Relaxed structures: Pm-3m YAg(111) on Ccce AuSn4(001)

7 cells of YAg(111) on 4 of AuSn4(001), with [12-3] along [100]; the film is strained by +0.9% and −3.3% in the plane and +1.2% along its normal. The learned potential PET-MAD placed the film on the substrate, for up to three pairs of terminations. DFT then relaxed up to 6 Å on each side of the interface, with the rest of the substrate held and the rest of the film rigid, and the same atoms of each slab alone.

The interface (42 Ag, 16 Au, 64 Sn and 42 Y atoms), relaxed in r2SCAN+rVV10:
164
Lattice="13.0652 0 0 6.5326 11.8029 0 0 0 38.4" pbc="T T F"
Sn 5.284 1.385 7.071
Sn 11.816 1.385 7.071
Sn 4.532 4.513 7.08
Sn 11.064 4.513 7.08
Sn 8.55 7.287 7.071
Sn 15.083 7.287 7.071
Sn 7.798 10.415 7.08
Sn 14.33 10.415 7.08
Au 3.271 0.008 8.293
Au 9.804 0.008 8.293
Au 6.537 5.909 8.293
Au 13.07 5.909 8.293
Sn 1.023 1.556 8.988
Sn 7.555 1.556 8.988
Sn 8.782 4.354 8.986
Sn 15.315 4.354 8.986
Sn 4.289 7.458 8.988
Sn 10.822 7.458 8.988
Sn 12.049 10.255 8.986
Sn 18.581 10.255 8.986
Sn 5.359 4.329 10.247
Sn 11.892 4.329 10.247
Sn 8.626 10.23 10.247
Sn 15.158 10.23 10.247
Sn 4.442 1.577 10.255
Sn 10.974 1.577 10.255
Sn 7.708 7.479 10.255
Sn 14.241 7.479 10.255
Au 0 0.001 11.271
Au 6.532 0.001 11.271
Au 3.266 5.902 11.271
Au 9.799 5.902 11.271
Sn 2.198 1.545 12.339
Sn 8.73 1.545 12.339
Sn 7.601 4.356 12.339
Sn 14.134 4.356 12.339
Sn 5.464 7.447 12.339
Sn 11.997 7.447 12.339
Sn 10.867 10.258 12.339
Sn 17.4 10.258 12.339
Sn 5.464 1.545 13.435
Sn 11.997 1.545 13.435
Sn 4.335 4.356 13.435
Sn 10.867 4.356 13.435
Sn 8.73 7.447 13.435
Sn 15.263 7.447 13.435
Sn 7.601 10.258 13.435
Sn 14.134 10.258 13.435
Au 6.401 5.907 14.401
Au 13.14 5.824 14.458
Au 9.842 11.719 14.5
Au 16.38 11.784 14.498
Sn 7.928 2.149 15.205
Sn 11.036 7.584 15.332
Sn 1.083 1.477 15.523
Sn 15.352 4.2 15.585
Sn 18.516 10.153 15.598
Sn 4.166 7.406 15.683
Sn 12.094 10.323 15.793
Sn 9.444 4.507 16.317
Sn 7.277 7.538 16.481
Sn 4.193 1.512 16.617
Sn 9.042 9.987 16.606
Sn 10.952 1.347 16.756
Sn 6.264 4.542 16.809
Sn 14.893 11.065 16.78
Sn 13.71 6.818 16.958
Sn 12.484 4.143 17.297
Au 6.791 1.472 17.634
Au 6.85 11.582 17.637
Au 3.494 5.539 17.694
Sn 10.266 7.312 18.158
Y 15.645 8.583 18.535
Sn 12.357 9.21 19.026
Sn 2.348 1.054 19.078
Sn 6.109 9.121 19.138
Sn 16.966 11.332 19.186
Y 4.856 3.114 19.296
Sn 14.883 3.921 19.321
Au 10.394 4.502 19.272
Y 7.711 6.027 19.272
Y 12.194 1.991 19.71
Sn 8.029 2.996 19.66
Sn 4.612 6.797 19.936
Y 9.197 9.846 19.865
Y 12.714 6.183 19.996
Y 13.829 11.667 20.002
Ag 4.514 0.318 21.263
Ag 9.908 7.078 21.347
Ag 14.502 8.491 21.337
Ag 6.548 10.882 21.354
Ag 9.463 1.438 21.47
Ag 5.781 5.008 21.593
Ag 13.534 3.83 21.732
Y 10.634 4.209 22.201
Y 15.767 5.83 22.175
Y 7.038 7.834 22.2
Y 16.739 10.513 22.174
Y 1.87 1.192 22.256
Y 11.912 9.298 22.269
Y 6.579 2.388 22.433
Ag 11.977 1.427 22.888
Ag 9.091 10.044 23.041
Ag 12.805 6.396 23.108
Ag 3.757 3.186 23.347
Ag 8.07 5.077 23.344
Ag 14.024 11.382 23.254
Ag 4.448 8.015 23.624
Y 4.529 0.246 24.381
Y 9.261 1.855 24.444
Y 10.046 7.117 24.355
Y 14.675 8.628 24.424
Y 6.383 10.534 24.387
Y 13.752 3.678 24.512
Y 5.418 5.311 24.534
Ag 1.673 0.847 25.439
Ag 6.339 2.533 25.439
Ag 11.005 4.219 25.439
Ag 15.671 5.905 25.439
Ag 7.272 7.591 25.439
Ag 11.938 9.278 25.439
Ag 16.605 10.964 25.439
Y 11.938 1.409 26.494
Y 3.539 3.095 26.494
Y 8.206 4.781 26.494
Y 12.872 6.467 26.494
Y 17.538 8.153 26.494
Y 9.139 9.84 26.494
Y 13.805 11.526 26.494
Ag 4.466 0.289 27.596
Ag 9.133 1.975 27.596
Ag 13.799 3.661 27.596
Ag 5.4 5.347 27.596
Ag 10.066 7.033 27.596
Ag 14.732 8.72 27.596
Ag 6.333 10.406 27.596
Y 1.656 0.855 28.558
Y 6.322 2.541 28.558
Y 10.988 4.228 28.558
Y 15.654 5.914 28.558
Y 7.255 7.6 28.558
Y 11.921 9.286 28.558
Y 16.588 10.972 28.558
Ag 11.912 1.422 29.627
Ag 3.513 3.108 29.627
Ag 8.179 4.794 29.627
Ag 12.845 6.481 29.627
Ag 17.511 8.167 29.627
Ag 9.112 9.853 29.627
Ag 13.778 11.539 29.627
Y 4.434 0.308 30.706
Y 9.1 1.995 30.706
Y 13.766 3.681 30.706
Y 5.367 5.367 30.706
Y 10.033 7.053 30.706
Y 14.699 8.739 30.706
Y 6.3 10.425 30.706
Ag 1.572 0.912 31.42
Ag 6.238 2.598 31.42
Ag 10.904 4.284 31.42
Ag 15.57 5.97 31.42
Ag 7.171 7.656 31.42
Ag 11.837 9.342 31.42
Ag 16.504 11.028 31.42

The strained slab of Pm-3m YAg(111) alone (42 Ag and 42 Y atoms), relaxed in r2SCAN+rVV10:
84
Lattice="13.0652 0 0 6.5326 11.8029 0 0 0 25.6" pbc="T T F"
Y 12.023 1.467 7.223
Y 3.624 3.153 7.222
Y 8.29 4.839 7.223
Y 12.956 6.526 7.223
Y 4.557 8.211 7.223
Y 9.223 9.897 7.223
Y 13.89 11.584 7.223
Ag 4.561 0.338 8.259
Ag 9.227 2.024 8.259
Ag 13.893 3.71 8.259
Ag 5.493 5.396 8.26
Ag 10.159 7.082 8.26
Ag 14.826 8.768 8.26
Ag 6.427 10.454 8.259
Y 1.747 0.917 9.268
Y 6.413 2.602 9.268
Y 11.079 4.288 9.268
Y 15.745 5.974 9.268
Y 7.346 7.66 9.268
Y 12.012 9.347 9.269
Y 16.679 11.034 9.269
Ag 11.993 1.489 10.274
Ag 3.594 3.175 10.273
Ag 8.26 4.861 10.274
Ag 12.926 6.546 10.274
Ag 17.592 8.232 10.273
Ag 9.192 9.919 10.274
Ag 13.859 11.605 10.274
Y 4.519 0.37 11.377
Y 9.185 2.056 11.377
Y 13.851 3.742 11.377
Y 5.452 5.428 11.377
Y 10.118 7.114 11.377
Y 14.785 8.8 11.377
Y 6.385 10.486 11.377
Ag 1.706 0.937 12.406
Ag 6.372 2.623 12.406
Ag 11.038 4.309 12.406
Ag 15.704 5.995 12.406
Ag 7.306 7.681 12.406
Ag 11.972 9.367 12.406
Ag 16.638 11.053 12.406
Y 11.972 1.499 13.46
Y 3.573 3.185 13.46
Y 8.239 4.871 13.46
Y 12.905 6.557 13.46
Y 17.571 8.243 13.46
Y 9.172 9.929 13.46
Y 13.838 11.615 13.46
Ag 4.5 0.379 14.563
Ag 9.166 2.065 14.563
Ag 13.832 3.751 14.563
Ag 5.433 5.437 14.563
Ag 10.099 7.123 14.563
Ag 14.765 8.809 14.563
Ag 6.366 10.495 14.563
Y 1.689 0.945 15.525
Y 6.355 2.631 15.525
Y 11.021 4.317 15.525
Y 15.688 6.003 15.525
Y 7.289 7.689 15.525
Y 11.955 9.376 15.525
Y 16.621 11.062 15.525
Ag 11.945 1.512 16.594
Ag 3.546 3.198 16.594
Ag 8.212 4.884 16.594
Ag 12.878 6.57 16.594
Ag 17.544 8.256 16.594
Ag 9.145 9.943 16.594
Ag 13.811 11.629 16.594
Y 4.467 0.398 17.672
Y 9.133 2.084 17.672
Y 13.799 3.771 17.672
Y 5.4 5.457 17.672
Y 10.066 7.143 17.672
Y 14.732 8.829 17.672
Y 6.333 10.515 17.672
Ag 1.605 1.001 18.387
Ag 6.271 2.688 18.387
Ag 10.937 4.374 18.387
Ag 15.604 6.06 18.387
Ag 7.204 7.746 18.387
Ag 11.87 9.432 18.387
Ag 16.537 11.118 18.387

The interface (42 Ag, 16 Au, 64 Sn and 42 Y atoms), relaxed in r2SCAN+rVV10:
164
Lattice="13.0652 0 0 6.5326 11.8029 0 0 0 38.4" pbc="T T F"
Sn 5.284 1.385 6.994
Sn 11.816 1.385 6.994
Sn 4.532 4.513 7.002
Sn 11.064 4.513 7.002
Sn 8.55 7.287 6.994
Sn 15.083 7.287 6.994
Sn 7.798 10.415 7.002
Sn 14.33 10.415 7.002
Au 3.271 0.008 8.215
Au 9.804 0.008 8.215
Au 6.537 5.909 8.215
Au 13.07 5.909 8.215
Sn 1.023 1.556 8.91
Sn 7.555 1.556 8.91
Sn 8.782 4.354 8.909
Sn 15.315 4.354 8.909
Sn 4.289 7.458 8.91
Sn 10.822 7.458 8.91
Sn 12.049 10.255 8.909
Sn 18.581 10.255 8.909
Sn 4.442 1.577 10.178
Sn 10.974 1.577 10.178
Sn 5.359 4.329 10.17
Sn 11.892 4.329 10.17
Sn 7.708 7.479 10.178
Sn 14.241 7.479 10.178
Sn 8.626 10.23 10.17
Sn 15.158 10.23 10.17
Au 0 0.001 11.193
Au 6.532 0.001 11.193
Au 3.266 5.902 11.193
Au 9.799 5.902 11.193
Sn 2.198 1.545 12.261
Sn 8.73 1.545 12.261
Sn 7.601 4.356 12.261
Sn 14.134 4.356 12.261
Sn 5.464 7.447 12.261
Sn 11.997 7.447 12.261
Sn 10.867 10.258 12.261
Sn 17.4 10.258 12.261
Sn 5.464 1.545 13.357
Sn 11.997 1.545 13.357
Sn 4.335 4.356 13.357
Sn 10.867 4.356 13.357
Sn 8.73 7.447 13.357
Sn 15.263 7.447 13.357
Sn 7.601 10.258 13.357
Sn 14.134 10.258 13.357
Au 3.26 0.043 14.427
Au 6.527 5.912 14.365
Au 9.792 0.002 14.456
Au 13.071 5.885 14.452
Sn 15.214 4.248 15.43
Sn 10.909 7.479 15.386
Sn 11.948 10.206 15.351
Sn 1.067 1.569 15.474
Sn 7.732 1.6 15.532
Sn 8.642 4.425 15.49
Sn 18.433 10.285 15.525
Sn 4.451 7.422 15.586
Sn 4.629 1.638 16.426
Sn 11.791 4.239 16.479
Sn 8.621 10.362 16.585
Sn 5.647 4.476 16.738
Sn 14.102 7.261 16.759
Sn 15.476 9.958 16.763
Sn 10.686 1.462 16.936
Sn 7.21 7.694 17.284
Au 9.708 6.01 17.444
Au 13.244 11.633 17.384
Au 13.025 0.172 17.535
Au 3.201 5.639 17.47
Sn 10.998 10.319 18.36
Sn 11.588 7.594 18.547
Sn 8.675 0.486 19.23
Sn 7.743 5.24 19.175
Sn 4.032 2.098 19.277
Sn 12.545 3.634 19.282
Ag 16.923 9.923 19.475
Sn 6.731 10.138 19.452
Ag 9.719 3.1 19.613
Ag 4.92 4.81 19.643
Sn 16.123 7.225 19.621
Ag 1.305 1.508 19.671
Y 13.869 9.417 19.88
Ag 13.471 6.275 19.972
Ag 8.942 8.21 19.956
Ag 5.835 0.115 20.192
Y 11.564 0.845 20.508
Y 6.009 7.487 20.719
Y 6.873 2.735 20.818
Y 15.314 4.16 20.793
Y 10.485 5.756 20.807
Y 9.48 11.101 20.906
Ag 11.359 8.675 21.787
Ag 8.623 0.337 22.119
Ag 4.196 1.845 22.252
Ag 12.523 3.875 22.25
Ag 7.823 5.401 22.273
Ag 16.307 6.847 22.316
Ag 6.762 10.466 22.295
Y 16.955 9.772 22.769
Y 13.376 6.659 22.984
Y 1.179 1.473 23.065
Y 9.685 3.028 23.058
Y 4.989 4.721 23.125
Y 8.71 8.179 23.102
Y 12.45 11.339 23.101
Ag 11.448 0.661 23.756
Ag 5.842 7.631 23.816
Ag 6.827 2.416 23.915
Ag 15.149 4.329 23.9
Ag 10.577 5.845 23.947
Ag 9.567 11.033 24.008
Ag 14.376 9.285 24.212
Y 8.681 0.268 25.166
Y 4.015 1.954 25.166
Y 12.414 3.64 25.166
Y 7.748 5.327 25.166
Y 16.147 7.013 25.166
Y 11.481 8.699 25.166
Y 6.815 10.385 25.166
Ag 1.215 1.392 26.221
Ag 9.614 3.078 26.221
Ag 4.948 4.764 26.221
Ag 13.347 6.451 26.221
Ag 8.681 8.137 26.221
Ag 17.08 9.823 26.221
Ag 12.414 11.509 26.221
Y 11.466 0.822 27.282
Y 6.8 2.508 27.282
Y 15.199 4.194 27.282
Y 10.533 5.88 27.282
Y 5.867 7.567 27.282
Y 14.266 9.253 27.282
Y 9.6 10.939 27.282
Ag 8.654 0.254 28.412
Ag 3.988 1.94 28.412
Ag 12.387 3.626 28.412
Ag 7.721 5.312 28.412
Ag 16.12 6.998 28.412
Ag 11.453 8.684 28.412
Ag 6.787 10.37 28.412
Y 1.172 1.373 29.396
Y 9.571 3.059 29.396
Y 4.905 4.745 29.396
Y 13.304 6.432 29.396
Y 8.638 8.118 29.396
Y 17.037 9.804 29.396
Y 12.371 11.49 29.396
Ag 11.423 0.798 30.339
Ag 6.757 2.484 30.339
Ag 15.156 4.171 30.339
Ag 10.49 5.857 30.339
Ag 5.824 7.543 30.339
Ag 14.223 9.229 30.339
Ag 9.557 10.915 30.339
Y 8.625 0.241 31.415
Y 3.959 1.927 31.415
Y 12.358 3.614 31.415
Y 7.692 5.3 31.415
Y 16.091 6.986 31.415
Y 11.425 8.672 31.415
Y 6.759 10.358 31.415

The strained slab of Pm-3m YAg(111) alone (42 Ag and 42 Y atoms), relaxed in r2SCAN+rVV10:
84
Lattice="13.0652 0 0 6.5326 11.8029 0 0 0 25.6" pbc="T T F"
Ag 1.329 1.423 7.26
Ag 9.708 3.122 7.26
Ag 5.052 4.8 7.261
Ag 13.448 6.487 7.261
Ag 8.774 8.172 7.261
Ag 17.19 9.878 7.26
Ag 12.525 11.537 7.259
Y 11.532 0.85 7.893
Y 6.857 2.515 7.894
Y 15.26 4.206 7.892
Y 10.594 5.896 7.894
Y 5.919 7.581 7.894
Y 14.337 9.26 7.894
Y 9.668 10.945 7.893
Ag 8.724 0.267 8.934
Ag 4.05 1.953 8.941
Ag 7.782 5.327 8.929
Ag 11.523 8.698 8.941
Ag 6.853 10.389 8.927
Ag 12.453 3.647 8.952
Ag 16.184 7.007 8.954
Y 1.235 1.37 10.088
Y 9.63 3.061 10.088
Y 4.969 4.742 10.089
Y 13.365 6.432 10.09
Y 8.697 8.117 10.088
Y 17.103 9.807 10.088
Y 12.437 11.488 10.088
Ag 11.483 0.8 11.033
Ag 6.816 2.48 11.037
Ag 15.215 4.168 11.028
Ag 10.55 5.854 11.033
Ag 5.882 7.539 11.035
Ag 14.286 9.226 11.034
Ag 9.62 10.911 11.033
Y 8.683 0.24 12.139
Y 4.017 1.926 12.139
Y 12.416 3.612 12.139
Y 7.749 5.299 12.139
Y 16.149 6.985 12.139
Y 11.482 8.671 12.139
Y 6.816 10.357 12.139
Ag 1.217 1.364 13.193
Ag 9.616 3.05 13.193
Ag 4.95 4.737 13.193
Ag 13.349 6.423 13.193
Ag 8.683 8.109 13.193
Ag 17.082 9.795 13.193
Ag 12.416 11.481 13.193
Y 11.468 0.794 14.254
Y 6.802 2.48 14.254
Y 15.201 4.166 14.254
Y 10.535 5.853 14.254
Y 5.868 7.539 14.254
Y 14.267 9.225 14.254
Y 9.601 10.911 14.254
Ag 8.655 0.226 15.384
Ag 3.989 1.912 15.384
Ag 12.388 3.598 15.384
Ag 7.722 5.284 15.384
Ag 16.121 6.97 15.384
Ag 11.455 8.656 15.384
Ag 6.789 10.343 15.384
Y 1.174 1.345 16.368
Y 9.573 3.032 16.368
Y 4.907 4.718 16.368
Y 13.306 6.404 16.368
Y 8.639 8.09 16.368
Y 17.039 9.776 16.368
Y 12.372 11.462 16.368
Ag 11.425 0.77 17.311
Ag 6.759 2.457 17.311
Ag 15.158 4.143 17.311
Ag 10.492 5.829 17.311
Ag 5.825 7.515 17.311
Ag 14.225 9.201 17.311
Ag 9.558 10.887 17.311
Y 8.627 0.213 18.387
Y 3.961 1.9 18.387
Y 12.36 3.586 18.387
Y 7.694 5.272 18.387
Y 16.093 6.958 18.387
Y 11.427 8.644 18.387
Y 6.761 10.33 18.387
